Relaxed crystal structures

Pd2CdH2 (I4/mmm), relaxed in r2SCAN:
{"group": "I4/mmm", "cell": {"a": 2.872, "c": 13.048}, "sites": [["Pd", "4e", 0, 0, 0.3368], ["Cd", "2a", 0, 0, 0], ["H", "4e", 0, 0, 0.1863]]}

PdAg2H2 (P-3m1), relaxed in r2SCAN:
{"group": "P-3m1", "cell": {"a": 2.938, "c": 7.485}, "sites": [["Pd", "1a", 0, 0, 0], ["Ag", "2d", "1/3", "2/3", 0.3457], ["H", "2d", "1/3", "2/3", 0.8912]]}

Pd2AuH2 (I4/mmm), relaxed in r2SCAN:
{"group": "I4/mmm", "cell": {"a": 2.853, "c": 12.899}, "sites": [["Pd", "4e", 0, 0, 0.3345], ["Au", "2a", 0, 0, 0], ["H", "4e", 0, 0, 0.1918]]}

Ti2TaH2 (I4/mmm), relaxed in r2SCAN:
{"group": "I4/mmm", "cell": {"a": 2.94, "c": 13.333}, "sites": [["Ti", "4e", 0, 0, 0.3418], ["Ta", "2a", 0, 0, 0], ["H", "4d", 0, 0.5, 0.25]]}
